Relaxed surfaces of NbON (P21/c)

Miller indices refer to the conventional cell with roughly a = 5.0 Å, b = 5.0 Å, c = 5.2 Å, beta = 100.2°. A slab's termination, or an adsorbate's site, needn't be the most stable one. Unless it was free, the lattice is the bulk crystal's, which may come from another functional.

A (100) slab (12 N, 12 Nb and 12 O atoms), relaxed in r2SCAN:
36
Lattice="5.0397 0 0 0 5.1965 0 0 0 28.9156" pbc="T T F"
O 1.393 2.05 7.447
O 1.127 4.648 7.447
Nb 0.37 0.959 8.583
Nb 2.15 3.557 8.583
N 3.804 2.121 9.184
N 3.755 4.719 9.184
N 1.234 2.263 9.931
N 1.286 4.861 9.931
Nb 2.804 0.872 10.553
Nb 4.756 3.47 10.553
O 3.416 2.594 11.681
O 4.144 5.192 11.681
O 1.641 0.919 12.322
O 0.879 3.517 12.322
Nb 0.26 0.055 13.443
Nb 2.259 2.653 13.443
N 3.808 1.256 14.173
N 3.751 3.854 14.173
N 1.231 1.421 14.743
N 1.288 4.019 14.743
Nb 2.78 0.024 15.472
Nb 4.779 2.622 15.472
O 3.399 1.758 16.594
O 4.161 4.356 16.594
O 1.624 0.083 17.235
O 0.896 2.681 17.235
Nb 2.236 1.805 18.363
Nb 0.284 4.403 18.363
N 3.806 0.414 18.985
N 3.753 3.012 18.985
N 1.236 0.556 19.731
N 1.284 3.154 19.731
Nb 4.67 1.718 20.332
Nb 2.89 4.316 20.332
O 3.646 0.627 21.469
O 3.913 3.225 21.469

A (11-1) slab (16 N, 16 Nb and 16 O atoms), relaxed in r2SCAN:
48
Lattice="6.5645 0 0 3.1159 6.3646 0 0 0 26.4101" pbc="T T F"
O 6.477 4.869 7.478
N 4.758 2.649 7.833
N 2.819 5.714 7.779
O 1.774 0.567 8.187
Nb 4.652 4.635 8.246
Nb 6.308 1.213 8.519
O 7.618 2.801 8.603
Nb 3.051 1.939 8.802
Nb 7.862 4.847 8.821
N 4.444 0.53 9.265
N 3.17 3.876 9.491
O 5.773 4.69 9.841
O 6.603 0.958 10.426
N 2.712 1.649 10.817
N 7.991 5 10.999
Nb 4.584 0.754 11.311
O 4.85 2.744 11.512
Nb 2.811 3.618 11.535
Nb 6.157 4.3 11.767
O 4.14 5.161 11.858
Nb 1.33 0.744 12.066
N 7.534 2.88 12.306
N 6.312 6.236 12.534
O 5.907 0.591 12.858
O 3.107 3.298 13.552
N 5.819 4.018 13.876
N 1.481 1.01 14.104
Nb 7.685 3.146 14.344
O 7.991 5.093 14.552
Nb 5.974 5.954 14.643
Nb 6.204 0.271 14.875
O 4.165 1.145 14.898
Nb 4.431 3.135 15.099
N 4.139 5.254 15.411
N 6.303 2.24 15.593
O 2.412 2.931 15.984
O 6.358 5.564 16.569
N 5.845 0.013 16.919
N 4.571 3.359 17.145
Nb 5.964 1.95 17.608
Nb 4.268 5.407 17.589
O 1.397 1.089 17.807
Nb 2.706 2.676 17.891
O 7.241 3.323 18.223
Nb 7.479 5.619 18.164
N 4.256 1.24 18.577
N 2.747 4.54 18.631
O 5.654 5.385 18.932

A (111) slab (16 N, 16 Nb and 16 O atoms), relaxed in r2SCAN:
48
Lattice="7.0864 0 0 -2.9682 6.6024 0 0 0 25.2888" pbc="T T F"
O 0.852 3.152 7.425
N 5.039 3.848 7.65
O 3.099 1.454 7.815
N 6.374 0.564 7.928
Nb 0.965 1.523 8.415
Nb 4.775 1.963 8.379
Nb 3.854 5.134 8.636
Nb -0.135 4.396 8.683
O 1.752 5.093 9.005
N -1.463 6.013 8.97
N -0.43 2.655 9.518
O 3.839 3.328 9.714
O 4.534 0.951 10.156
N 1.687 1.603 10.367
O 3.68 5.812 10.602
N -0.107 4.864 10.767
Nb 1.656 5.832 11.142
Nb -1.507 6.308 11.099
Nb 3.471 2.327 11.434
Nb 0.286 2.776 11.421
N 2.063 3.775 11.755
O 5.357 2.794 11.922
N 3.184 0.405 12.2
O 0.368 1.076 12.423
O -1.94 5.318 12.866
N 2.329 5.989 13.089
O 0.157 3.6 13.366
N 3.451 2.619 13.534
Nb 5.228 3.618 13.868
Nb 2.043 4.067 13.855
Nb 3.857 0.562 14.147
Nb 7.021 0.086 14.19
N 5.62 1.53 14.522
O 1.834 0.582 14.687
N 3.827 4.791 14.922
O 0.98 5.443 15.133
O 1.674 3.066 15.575
N -1.143 3.739 15.771
N -0.11 0.381 16.319
O 3.762 1.3 16.284
Nb 5.649 1.998 16.606
Nb 1.659 1.259 16.653
Nb 0.739 4.431 16.91
Nb 4.549 4.871 16.874
N -0.861 5.83 17.361
O 2.415 4.94 17.474
N 0.474 2.546 17.639
O 4.662 3.242 17.863
